Relaxed surfaces of Si7P6S2 (P2/m)

Miller indices refer to the conventional cell with roughly a = 13.5 Å, b = 3.5 Å, c = 16.6 Å, beta = 101.1°. A slab's termination, or an adsorbate's site, needn't be the most stable one. Unless it was free, the lattice is the bulk crystal's, which may come from another functional.

A (001) slab (12 P, 4 S and 14 Si atoms), relaxed in r2SCAN with the first 14 atoms held:
30
Lattice="3.5041 0 0 0 13.4416 0 0 0 29.0831" pbc="T T F"
S 0 8.326 11.907
S 0 5.115 12.454
Si 0 0.306 13.324
P 1.752 1.707 13.6
Si 0 6.949 13.553
P 1.752 10.6 14.259
Si 0 11.912 14.791
P 1.752 6.928 14.968
Si 1.752 2.139 15.81
Si 1.752 9.001 15.88
S 0 3.406 16.14
Si 0 12.763 16.971
P 0 8.863 17.295
P 1.752 0.649 17.5
P 1.752 0.639 6.761
P 0 3.978 7.245
S 0 11.075 7.436
Si 0 1.731 7.672
Si 1.752 12.216 8.077
Si 1.752 4.356 8.652
P 1.752 6.517 9.352
Si 0 1.805 9.964
P 1.752 11.94 10.348
P 1.752 3.074 10.534
Si 0 6.499 10.79
Si 0 13.2 11.016
Si 0 10.858 18.375
P 1.752 10.577 19.79
P 1.752 12.485 20.882
Si 0 0.131 21.672

A (10-1) slab (12 P, 4 S and 14 Si atoms), relaxed in r2SCAN:
30
Lattice="3.5041 0 0 0 18.9026 0 0 0 27.0617" pbc="T T F"
S 0 5.383 6.92
P 1.752 2.24 7.076
Si 1.752 4.387 7.772
Si 0 1.323 8.067
P 1.752 4.918 9.973
Si 0 1.466 10.388
Si 0 3.776 10.791
P 1.752 0.352 11.247
S 0 16.036 12.006
P 1.752 12.956 12.298
P 0 9.974 12.75
P 1.752 6.951 12.932
Si 0 14.161 13.036
Si 0 3.994 13.165
Si 1.752 0.91 13.454
Si 1.752 11.11 13.608
Si 0 8.025 13.897
Si 0 16.76 14.025
P 1.752 5.069 14.129
P 0 2.045 14.312
P 1.752 17.966 14.764
S 0 14.886 15.055
P 1.752 11.667 15.815
Si 0 8.243 16.27
Si 0 10.553 16.674
P 1.752 7.101 17.088
Si 0 10.696 18.995
Si 1.752 7.632 19.29
P 1.752 9.779 19.986
S 0 6.636 20.142

A (100) slab (12 P, 4 S and 14 Si atoms), relaxed in r2SCAN with the first 12 atoms held:
30
Lattice="3.5041 0 0 0 16.6659 0 0 0 25.9819" pbc="T T F"
Si 0 11.845 11.493
Si 0 15.62 11.629
Si 0 2.889 11.973
Si 0 6.617 12.194
P 1.752 8.062 12.159
P 1.752 11.63 12.905
P 1.752 15.668 13.056
P 1.752 2.667 13.371
Si 1.752 13.613 13.976
P 0 6.016 14.378
Si 1.752 4.607 14.563
S 0 13.577 15.285
S 0 3.06 6.856
P 0 10.672 7.72
Si 1.752 3.033 8.164
Si 1.752 11.795 8.491
P 1.752 13.991 8.734
P 1.752 0.976 9.093
P 1.752 5.017 9.228
Si 0 9.999 9.937
P 1.752 8.529 9.997
Si 0 13.818 10.183
Si 0 1.045 10.52
Si 0 4.819 10.646
S 0 0.895 16.069
P 1.752 4.178 16.779
Si 0 2.775 17.067
Si 0 0.158 18.122
P 1.752 15.529 18.639
S 0 2.116 19.086

A (100) slab (12 P, 4 S and 14 Si atoms), relaxed in r2SCAN:
30
Lattice="3.5041 0 0 0 16.6659 0 0 0 25.7512" pbc="T T F"
S 0 16.007 7.081
P 1.752 12.668 7.233
Si 0 14.08 7.298
S 0 3.092 8.645
Si 1.752 12.073 9.428
P 0 10.661 9.579
Si 1.752 3.041 9.947
P 1.752 14.009 10.618
P 1.752 0.98 10.861
P 1.752 5.029 11.021
P 1.752 8.61 11.79
Si 0 10.056 11.767
Si 0 13.786 12.016
Si 0 1.031 12.289
Si 0 4.821 12.431
Si 0 11.845 13.32
Si 0 15.635 13.462
Si 0 2.88 13.735
Si 0 6.61 13.984
P 1.752 8.056 13.961
P 1.752 11.637 14.73
P 1.752 15.686 14.89
P 1.752 2.657 15.133
Si 1.752 13.625 15.804
P 0 6.005 16.172
Si 1.752 4.593 16.323
S 0 13.574 17.106
Si 0 2.586 18.454
P 1.752 3.998 18.518
S 0 0.659 18.671

A (21-2) slab (48 P, 16 S and 56 Si atoms), relaxed in r2SCAN with the first 44 atoms held:
120
Lattice="15.1589 0 0 -6.5754 16.8414 0 0 0 25.68" pbc="T T F"
P 6.239 6.846 10.938
S 2.323 14.257 10.876
P 8.59 3.72 11.021
P 5.578 12.871 10.969
Si 4.541 3.003 11.079
Si 9.257 12.015 11.145
Si 12.19 2.792 11.175
Si 11.647 0.511 11.51
Si 8.005 8.129 11.539
Si 4.137 0.3 11.606
P 11.684 7.273 11.715
P -4.136 13.298 11.747
P 8.673 16.424 11.663
S -0.219 5.887 11.808
S 5.763 1.585 12.13
P 3.713 4.778 12.192
P 9.595 0.486 12.457
P 6.937 9.871 12.531
Si 6.7 16.164 12.718
Si -2.153 5.826 12.829
Si 9.697 7.012 12.762
Si -5.068 15.059 12.807
Si 5.551 5.911 12.873
Si 5.945 13.957 12.918
Si 2.636 15.144 12.851
Si 8.942 4.806 12.962
P 8.706 11.099 13.149
P 12.622 3.643 13.223
S 1.296 2.543 13.549
P -3.23 16.192 13.488
P 4.619 7.671 13.933
S 0.703 15.083 13.872
P 6.97 4.545 14.017
P 3.958 13.697 13.965
Si 2.921 3.829 14.074
Si 7.637 12.84 14.141
Si 10.57 3.618 14.17
Si 10.027 1.336 14.505
Si 6.385 8.955 14.535
Si 2.517 1.125 14.601
P 13.628 0.409 14.659
P 10.064 8.098 14.711
P 9.403 14.124 14.742
S -1.84 6.713 14.804
P 10.27 8.924 6.756
P -0.312 3.365 6.977
Si 9.742 12.992 7.078
S 5.147 1.09 7.209
Si 8.431 3.835 7.254
P -0.758 14.325 7.358
Si 12.575 3.889 7.63
P 7.583 12.438 7.631
Si 6.32 14.278 7.627
P 10.467 2.992 7.836
P 7.904 5.966 7.884
Si 10.173 10.74 7.916
S 4.306 13.613 7.9
Si 6.715 2.269 8.193
P -2.154 13.067 8.159
S 0.821 4.604 8.299
Si 9.628 7.487 8.426
P -4.946 15.001 8.364
Si 13.724 2.017 8.451
Si -0.767 16.337 8.519
P -2.114 5.882 8.605
Si 6.76 16.459 8.577
S 7.638 0.514 9.081
P 5.461 3.868 9.198
P 4.696 16.519 9.481
P 8.432 9.035 9.567
Si 8.434 15.314 9.735
Si 11.164 6.206 9.767
Si -3.348 14.247 9.768
Si 10.536 3.972 9.913
Si -0.655 4.804 9.944
Si 7.208 5.13 9.866
Si 7.536 13.144 9.851
Si 4.271 14.374 9.944
P 10.234 10.244 10.113
P -1.618 15.492 10.437
S 2.945 1.707 10.485
P -0.823 2.637 10.517
P 7.882 1.492 15.163
S 4.114 2.421 15.195
P 2.101 5.478 15.243
P 5.408 10.726 15.567
Si 11.372 6.596 15.736
Si 1.138 16.165 15.736
Si 11.681 0.156 15.767
Si 8.106 7.826 15.829
Si 8.434 15.84 15.814
Si 7.209 5.656 15.945
Si 3.831 6.723 15.912
Si 4.479 14.764 15.913
P 7.21 11.934 16.113
P 10.946 4.45 16.199
P 1.598 0.26 16.482
S -0.579 3.614 16.599
Si 8.882 4.511 17.103
P 2.597 15.088 17.075
Si 8.494 2.112 17.229
Si 1.25 4.633 17.161
P 5.429 5.968 17.316
Si 6.014 13.483 17.254
S -0.338 16.366 17.381
Si 0.344 1.859 17.487
P 2.637 7.903 17.521
P 11.751 1.136 17.844
S 11.336 7.356 17.78
Si 5.469 10.23 17.764
P 7.738 15.003 17.796
Si 9.643 0.239 18.05
P 8.059 8.531 18.048
Si 9.322 6.692 18.053
P 1.241 6.644 18.322
Si 13.787 0.294 18.426
S 1.912 3.039 18.471
Si 5.9 7.978 18.602
P 7.371 0.764 18.703
P 5.372 12.046 18.924

A (31-1) slab (48 P, 16 S and 56 Si atoms), relaxed in r2SCAN with the first 43 atoms held:
120
Lattice="17.0303 0 0 5.1319 16.2742 0 0 0 24.7956" pbc="T T F"
P 9.502 1.128 10.419
Si 13.034 2.964 10.367
S 15.45 7.839 10.588
Si 14.924 1.664 10.832
Si 7.917 4.167 10.817
P 13.183 5.144 10.944
Si 6.311 7.336 11.122
Si 19.419 11.776 11.096
Si 4.906 10.606 11.301
Si 18.015 15.046 11.275
P 6.01 0.964 11.453
Si 11.276 1.942 11.581
Si 4.269 4.444 11.565
S 8.875 14.544 11.809
Si 6.159 3.145 12.03
P 9.692 4.98 11.978
P 2.058 1.337 12.211
P 4.412 6.614 12.152
S 20.062 10.059 12.195
Si 4.069 0.345 12.417
Si 17.449 4.648 12.421
P 8.051 8.033 12.378
P 18.426 13.205 12.526
P 6.62 11.214 12.63
Si 2.465 3.497 12.735
Si 15.845 7.8 12.739
P 11.864 0.111 12.778
P 17.856 6.808 12.945
P 15.502 1.531 13.005
S 4.984 14.359 12.962
Si 13.755 5 13.127
P 10.223 3.165 13.179
S 16.171 9.875 13.348
Si 15.645 3.7 13.592
Si 8.638 6.203 13.576
P 13.904 7.18 13.703
Si 7.032 9.373 13.882
Si 20.14 13.812 13.855
Si 13.604 0.808 14.034
Si 5.627 12.642 14.061
P 6.731 3 14.212
Si 11.997 3.978 14.34
Si 4.99 6.481 14.324
P 17.688 10.64 6.202
P 17.533 12.784 6.382
P 5.238 6.95 6.926
Si 16.723 0.307 7.126
P 5.701 3.266 7.063
P 8.713 0.123 7.195
S 3.99 10.353 7.283
P 16.628 2.562 7.36
P 19.493 13.457 7.456
Si 7.789 14.856 7.556
Si 19.684 15.681 7.573
Si 14.769 3.549 7.89
S 14.823 5.675 7.899
Si 18.991 10.086 7.959
Si 7.402 1.809 8.098
P 12.668 2.904 8.107
Si 12.663 0.65 8.206
P 10.133 15.407 8.232
Si 5.556 5.252 8.303
Si 4.308 8.457 8.266
Si 17.608 13.056 8.631
Si 3.974 2.632 8.726
S 19.241 8.083 8.716
Si 15.54 16.248 8.707
S 8.049 12.886 8.78
P 6.157 15.923 8.886
P 8.979 2.953 9.248
Si 5.538 1.067 9.316
P 3.637 4.706 9.44
P 7.31 5.954 9.599
Si 16.773 2.661 9.652
P 17.851 11.105 9.663
Si 1.855 1.558 9.769
Si 9.142 14.307 9.752
P 19.34 16.101 9.821
P 5.833 9.132 9.854
P 16.245 14.322 9.892
Si 15.149 5.788 10.055
P 17.143 4.806 10.212
S 4.276 12.346 10.234
S 4.412 0.323 14.588
P 10.328 7.101 14.661
Si 6.894 5.145 14.874
P 5.125 8.608 14.889
P 2.805 3.47 15.003
S 20.799 12.169 15.049
Si 4.767 2.409 15.113
Si 18.064 6.651 15.205
P 8.638 10.121 15.349
P 19.094 15.24 15.251
Si 16.746 10.057 15.411
Si 3.191 5.677 15.535
P 12.649 2.127 15.565
S 0.517 0.081 15.708
P 16.247 3.264 15.806
Si 16.179 5.427 15.842
S 17.185 11.952 15.847
P 7.115 13.108 15.845
P 11.037 5.376 15.901
Si 14.579 7.118 15.935
Si 9.395 8.195 16.424
Si 15.456 0.087 16.488
P 17.919 8.461 16.507
Si 7.007 10.966 16.646
Si 5.582 14.508 16.639
Si 12.374 7.007 16.698
Si 14.515 2.306 16.988
P 7.813 5.043 17.043
Si 5.784 8.058 17.002
P 15.658 8.793 16.954
Si 5.686 4.667 17.175
S 5.124 2.612 17.266
P 11.405 8.745 17.397
P 4.208 6.273 17.552
Si 7.803 7.177 17.841
P 5.458 10.178 17.829
S 21.095 14.743 18.022

A (112) slab (48 P, 16 S and 56 Si atoms), relaxed in r2SCAN with the first 40 atoms held:
120
Lattice="13.8908 0 0 -1.8719 17.9824 0 0 0 25.4723" pbc="T T F"
Si -1.276 14.002 10.431
S 3.296 3.206 10.622
Si 10.839 15.525 10.644
P 1.21 0.368 10.674
Si 8.623 12.751 10.689
Si 1.628 2.316 11.722
P 9.041 14.699 11.737
S 6.955 11.861 11.789
Si 11.431 17.525 11.767
Si 11.526 1.065 11.979
P 0.186 4.004 12.109
Si 3.527 14.581 12.094
Si 12.754 9.195 12.194
Si 1.099 11.974 12.157
P 10.664 6.453 12.29
P 8.576 3.657 12.362
Si 10.907 10.668 12.362
P 6.262 1.037 12.451
P -0.449 13.61 12.489
S 2.194 16.217 12.488
P 9.816 -0.001 12.983
P 3.105 12.572 13.021
S 5.301 15.375 12.984
Si 12.351 2.942 13.111
P 0.791 9.952 13.111
P 12.594 7.157 13.182
Si 8.268 1.636 13.315
Si 10.504 4.414 13.279
P 9.181 9.605 13.363
Si 3.968 17.011 13.378
Si 11.731 12.544 13.493
S 2.412 1.748 13.683
Si 9.955 14.067 13.705
P -1.546 16.893 13.735
Si 7.739 11.293 13.75
Si 0.744 0.858 14.784
P 8.157 13.241 14.798
Si 10.547 16.067 14.828
S 6.071 10.404 14.85
Si 8.771 17.59 15.041
S 8.027 0.982 5.918
Si 0.258 4.074 6.564
P 12.111 2.891 6.72
P 2.929 15.907 6.799
P 1.607 14.246 6.979
P 0.604 9.268 7.133
P 11.652 13.363 7.314
Si 11.907 17.088 7.269
Si 8.374 2.177 7.42
P 1.666 2.395 7.387
Si 10.251 3.638 7.564
Si -0.618 15.105 7.61
S 4.257 4.889 7.786
Si 0.019 7.498 8.288
Si 10.024 14.423 8.394
P 0.701 5.285 8.542
P 10.105 16.573 8.469
Si 0.408 0.985 8.643
Si 2.762 3.926 8.637
S 8.133 13.461 8.692
Si 12.406 2.4 8.912
Si -0.11 10.502 8.878
Si 3.837 16.203 8.874
P 11.728 7.749 8.963
P 9.601 5.046 9.166
Si 12.005 12.107 9.204
Si 1.809 13.649 9.205
P 7.196 2.61 9.28
S 5.828 16.923 9.377
S 4.67 0.023 9.473
P 0.311 15.292 9.655
P 10.649 1.426 9.944
P 3.859 14.185 9.888
Si 13.19 4.323 10.043
P 1.655 11.507 9.952
Si 6.598 0.595 10.192
Si 11.435 5.869 10.223
P -0.528 8.704 10.156
P 10.159 11.13 10.243
Si 9.156 3.108 10.284
P 13.099 2.479 15.23
Si 11.823 7.74 15.25
Si 0.211 10.502 15.188
P 9.895 4.905 15.316
Si 2.769 13.015 15.28
Si 10.068 9.287 15.429
P 7.712 2.102 15.52
P 12.609 12.183 15.528
P 3.636 17.407 15.585
P 7.184 16.3 15.817
S 4.697 13.586 15.999
S 1.667 14.669 16.095
P 2.171 10.999 16.192
Si 11.253 1.502 16.268
P -0.234 8.564 16.306
Si 5.686 17.943 16.267
P 11.53 5.86 16.51
Si 9.477 3.107 16.594
Si 10.852 11.21 16.561
Si 3.658 15.389 16.599
S 1.234 0.148 16.78
Si 6.605 9.684 16.835
Si 8.959 12.624 16.829
P 8.666 8.325 16.93
P 11.281 15.019 17.004
Si 11.361 17.169 17.079
Si 9.348 6.111 17.185
S 5.11 8.72 17.687
Si -0.884 9.972 17.908
Si 8.113 16.487 17.862
P 7.701 11.214 18.085
Si 0.993 11.433 18.052
P 11.606 0.246 18.158
Si 9.479 14.504 18.203
P 8.763 4.342 18.339
P 5.888 17.345 18.493
P 4.566 15.684 18.674
P 11.147 10.719 18.752
Si 9.109 9.535 18.909
S 1.34 12.627 19.554

A (11-3) slab (48 P, 16 S and 56 Si atoms), relaxed in r2SCAN with the first 45 atoms held:
120
Lattice="13.8908 0 0 -6.2917 18.6729 0 0 0 25.3452" pbc="T T F"
P 7.128 13.794 10.519
Si -1.024 9.285 10.637
P 0.539 2.733 10.662
Si 9.699 10.781 10.919
Si 10.943 3.992 10.984
P -3.629 18.146 11.069
Si -5.557 16.96 11.164
Si 4.072 7.084 11.332
S 2.298 5.9 11.473
P 4.762 18.154 11.498
P -1.442 7.309 11.633
S 7.943 1.157 11.695
Si 2.087 1.524 11.814
P 4.093 2.574 11.818
Si 8.875 8.779 11.809
Si 12.719 2.945 12.111
P 3.61 9.15 12.103
Si 5.616 10.201 12.107
S -0.24 10.567 12.226
P 9.145 4.415 12.287
S 5.405 5.824 12.448
P -3.35 12.244 12.423
Si 3.631 4.64 12.589
Si 6.968 13.437 12.757
Si 10.651 7.733 12.936
P 5.041 12.252 12.852
Si 11.895 0.943 13.002
Si 8.727 2.44 13.284
P 7.164 8.991 13.258
P 8.174 16.603 13.402
P 6.244 15.469 13.467
P -0.345 4.408 13.611
Si -1.908 10.959 13.585
Si 10.059 5.667 13.933
Si 8.815 12.456 13.867
P 1.779 1.148 14.017
Si 7.45 18.635 14.113
Si 3.188 8.759 14.28
P 10.169 1.156 14.446
S 1.414 7.575 14.421
S 7.059 2.832 14.643
P -2.326 8.984 14.582
Si 1.203 3.198 14.762
P 3.209 4.249 14.766
Si 7.991 10.454 14.758
P 7.146 8.568 6.922
P 9.389 5.414 7.257
Si 8.858 9.822 7.276
P -3.787 13.247 7.393
Si 11.4 4.694 7.461
Si -0.801 7.994 7.534
P 8.369 11.998 7.584
P 1.262 0.304 7.745
Si 7.991 16.952 7.739
Si 11.021 0.04 7.929
Si 11.769 2.309 7.965
Si 10.856 8.925 8.027
P -2.474 16.38 7.986
P 5.782 16.757 8.176
Si -4.302 15.23 8.282
P -0.782 5.77 8.375
P 4.999 0.873 8.508
S 3.214 4.164 8.533
S 2.773 18.294 8.673
Si 9.755 6.992 8.835
Si 4.86 5.323 8.918
Si -3.057 18.309 8.875
Si -0.281 1.334 9.096
P 4.557 7.479 9.107
Si 6.652 8.492 9.06
S 0.439 8.907 9.13
P 10.049 2.721 9.382
S 6.352 4 9.433
P -2.488 10.544 9.49
Si 4.557 2.678 9.575
Si 7.848 11.743 9.796
P 5.958 10.5 9.883
Si 11.545 6.063 10.006
Si 6.431 18.022 10.02
P 8.068 7.254 10.325
Si 9.617 0.799 10.417
P -4.855 14.928 10.476
P 8.066 6.153 14.869
Si 4.837 11.754 15.042
P -3.947 14.049 14.977
Si 11.885 4.697 15.104
S 4.536 7.387 15.252
S -1.046 12.071 15.261
P 2.854 10.724 15.421
Si 2.731 6.29 15.525
Si 6.284 15.142 15.732
Si 11.082 2.654 15.839
Si 9.716 9.4 15.855
Si 7.936 4.251 16.035
P 6.223 10.321 16.107
Si -2.818 12.66 16.335
P 4.794 13.57 16.407
P 7.208 18.115 16.402
Si 13.004 1.577 16.549
Si 9.114 7.199 16.526
Si 8.354 14.302 16.488
P 5.409 16.996 16.592
P -1.439 5.912 16.945
P 0.886 2.798 16.976
P 9.565 3.371 17.307
P 10.08 10.959 17.487
Si 10.316 5.496 17.582
Si 5.986 12.023 17.619
P 2.173 5.697 17.694
Si 3.3 10.263 17.659
S 6.883 4.996 17.842
Si 8.311 12.385 17.796
S -2.481 13.996 18.014
Si 0.133 4.67 18.092
Si 2.357 7.765 18.233
S 1.256 9.523 18.201
S 4.313 8.392 18.272
P 8.325 6.42 18.538
P -4.534 14.314 18.572
P 4.238 11.722 18.994

A (212) slab (48 P, 16 S and 56 Si atoms), relaxed in r2SCAN with the first 46 atoms held:
120
Lattice="15.1589 0 0 -0.0953 18.0793 0 0 0 24.52" pbc="T T F"
Si 8.998 0.18 10.166
Si 1.349 0.402 10.234
S 7.776 1.939 10.319
Si 2.881 16.79 10.351
P 5.585 13.921 10.516
S 12.043 15.216 10.499
P 3.944 2.978 10.803
P 10.194 4.512 10.782
P 8.11 16.301 10.947
P 14.36 17.835 10.927
S 6.261 5.597 11.231
P 12.719 6.892 11.214
S 10.623 0.795 11.411
Si 0.264 4.023 11.378
Si 1.891 2.332 11.495
Si 9.401 2.554 11.563
P 15.037 9.468 11.622
Si 0.506 13.639 11.829
P 13.45 3.129 11.995
Si 4.327 4.875 11.955
Si 12.031 4.909 12.044
Si 2.198 11.992 12.005
P 3.005 6.696 12.079
P 13.678 12.75 12.441
Si 14.486 7.454 12.515
Si 4.652 14.537 12.476
P 3.234 16.318 12.525
Si 12.356 14.572 12.565
Si 1.019 5.807 12.691
P 1.647 9.978 12.898
Si 7.282 16.893 12.957
Si 14.792 17.114 13.025
S 6.156 0.572 13.109
Si 1.261 15.424 13.142
P 3.964 12.555 13.306
S 10.423 13.849 13.289
P 2.323 1.611 13.593
P 8.573 3.145 13.573
P 6.49 14.934 13.738
P 12.74 16.468 13.717
S 4.641 4.23 14.021
P 11.099 5.525 14.004
Si 13.802 2.656 14.169
S 8.908 17.507 14.201
Si 0.271 0.965 14.286
Si 7.781 1.187 14.354
P 5.922 0.671 6.292
Si 5.301 6.85 6.717
P 2.496 16.223 6.967
Si 7.143 17.37 7.219
S 9.168 3.757 7.458
P 4.99 11.85 7.454
Si 4.158 17.929 7.538
Si 2.905 1.814 7.632
P 6.805 15.293 7.595
P 11.927 6.001 7.749
S 13.91 16.474 7.738
Si 0.712 17.281 7.686
Si 9.98 1.895 7.82
P 5.258 4.706 7.816
S 7.265 7.124 7.902
P 9.315 17.853 7.9
P -0.009 7.447 8.044
P 0.801 1.333 8.144
S 11.908 2.26 8.436
Si 3.983 10.178 8.488
P 1.694 10.564 8.482
Si 3.32 3.909 8.627
Si 10.981 4.302 8.651
Si 1.459 5.556 8.71
P 4.292 7.864 8.76
Si 2.366 14.994 8.945
Si 4.035 13.202 8.979
Si 13.573 6.198 9.177
Si 5.891 6.251 9.228
P 14.865 4.318 9.256
P 0.279 14.133 9.614
Si 6.268 15.884 9.631
Si 0.935 8.778 9.685
P 4.812 17.696 9.69
Si 14.025 15.876 9.846
Si 2.532 7.15 9.976
P 3.003 11.494 10.037
P 13.681 7.952 14.483
Si 14.152 12.296 14.544
Si 2.659 3.57 14.674
P 11.872 1.75 14.83
Si 0.59 10.668 14.835
Si 10.415 3.563 14.889
P 1.246 5.313 14.906
Si 3.111 13.248 15.343
Si 10.793 13.195 15.292
P 1.818 15.129 15.264
Si 12.648 6.244 15.541
Si 14.318 4.452 15.575
P 12.392 11.582 15.76
Si 0.066 13.89 15.81
Si 5.702 15.144 15.869
Si 13.364 15.537 15.893
P 14.99 8.882 16.038
Si 12.701 9.268 16.032
S 4.775 17.186 16.084
P 0.819 0.033 16.376
P 1.533 11.999 16.476
P 7.369 1.594 16.62
S 9.418 12.323 16.618
P 11.425 14.74 16.704
Si 6.703 17.551 16.7
Si 0.812 2.165 16.834
S 2.774 2.973 16.782
P 4.757 13.445 16.771
P 9.879 4.153 16.925
Si 13.779 17.632 16.888
Si 12.526 1.517 16.982
P 11.694 7.596 17.066
S 7.515 15.689 17.062
Si 9.541 2.076 17.301
P 14.188 3.223 17.553
Si 11.383 12.597 17.803
P 10.857 0.696 18.228
